Relaxed point defects in Hf2GaN (P63/mmc)

Each is one defect in a periodic cell, named by the atoms that it adds and removes. Nearby atoms may have rearranged, and its site needn't be the most stable one. Unless it was free, the lattice is the bulk crystal's, which may come from another functional.

O in place of one N atom (Ga18Hf36N17O), relaxed in r2SCAN:
72
Lattice="-9.6138 0 0 4.8069 -8.3258 0 0 0 13.8295" pbc="T T T"
N -3.207 -5.555 0
N 3.207 -5.555 0
N -4.807 -2.775 0.002
N -1.599 -2.77 0
N 1.599 -2.77 0
N -6.415 0 0
N -3.199 0 0
O 0 0 0
Hf -3.18 -7.387 1.287
Hf 0 -7.402 1.265
Hf 3.18 -7.387 1.287
Hf -4.807 -4.628 1.263
Hf -1.604 -4.625 1.265
Hf 1.604 -4.625 1.265
Hf 0 -1.878 1.287
Hf -6.411 -1.849 1.263
Hf -3.203 -1.849 1.263
Ga -4.807 -6.473 3.461
Ga -1.605 -6.477 3.459
Ga 1.605 -6.477 3.459
Ga -6.404 -3.697 3.457
Ga -3.21 -3.697 3.457
Ga 0 -3.697 3.459
Ga -8.009 -0.926 3.461
Ga -4.807 -0.931 3.457
Ga -1.605 -0.926 3.461
Hf -3.205 -7.401 5.649
Hf 0 -7.401 5.648
Hf 3.205 -7.401 5.649
Hf -1.603 -4.625 5.648
Hf 1.603 -4.625 5.648
Hf 0 -1.849 5.649
Hf -4.807 -4.625 5.652
Hf -6.409 -1.85 5.652
Hf -3.205 -1.85 5.652
N -3.205 -5.55 6.915
N 0 -5.551 6.91
N 3.205 -5.55 6.915
N -4.807 -2.775 6.919
N -1.602 -2.775 6.915
N 1.602 -2.775 6.915
N -6.409 0 6.915
N -3.205 0 6.915
N 0 0 6.915
Hf -4.807 -6.476 8.18
Hf -1.602 -6.475 8.177
Hf 1.602 -6.475 8.177
Hf -6.41 -3.701 8.182
Hf -3.204 -3.701 8.182
Hf 0 -3.701 8.177
Hf -8.012 -0.925 8.18
Hf -4.807 -0.925 8.182
Hf -1.602 -0.925 8.18
Ga -3.202 -7.399 10.368
Ga 0 -7.394 10.373
Ga 3.202 -7.399 10.368
Ga -4.807 -4.628 10.37
Ga -1.597 -4.629 10.373
Ga 1.597 -4.629 10.373
Ga 0 -1.853 10.368
Ga -6.412 -1.849 10.37
Ga -3.202 -1.849 10.37
Hf -4.807 -6.448 12.542
Hf -7.987 -0.939 12.542
Hf -1.627 -0.939 12.542
Hf -1.604 -6.477 12.566
Hf 1.604 -6.477 12.566
Hf -6.411 -3.701 12.565
Hf -3.203 -3.701 12.565
Hf 0 -3.698 12.566
Hf -4.807 -0.924 12.565
N 0 -5.551 13.828
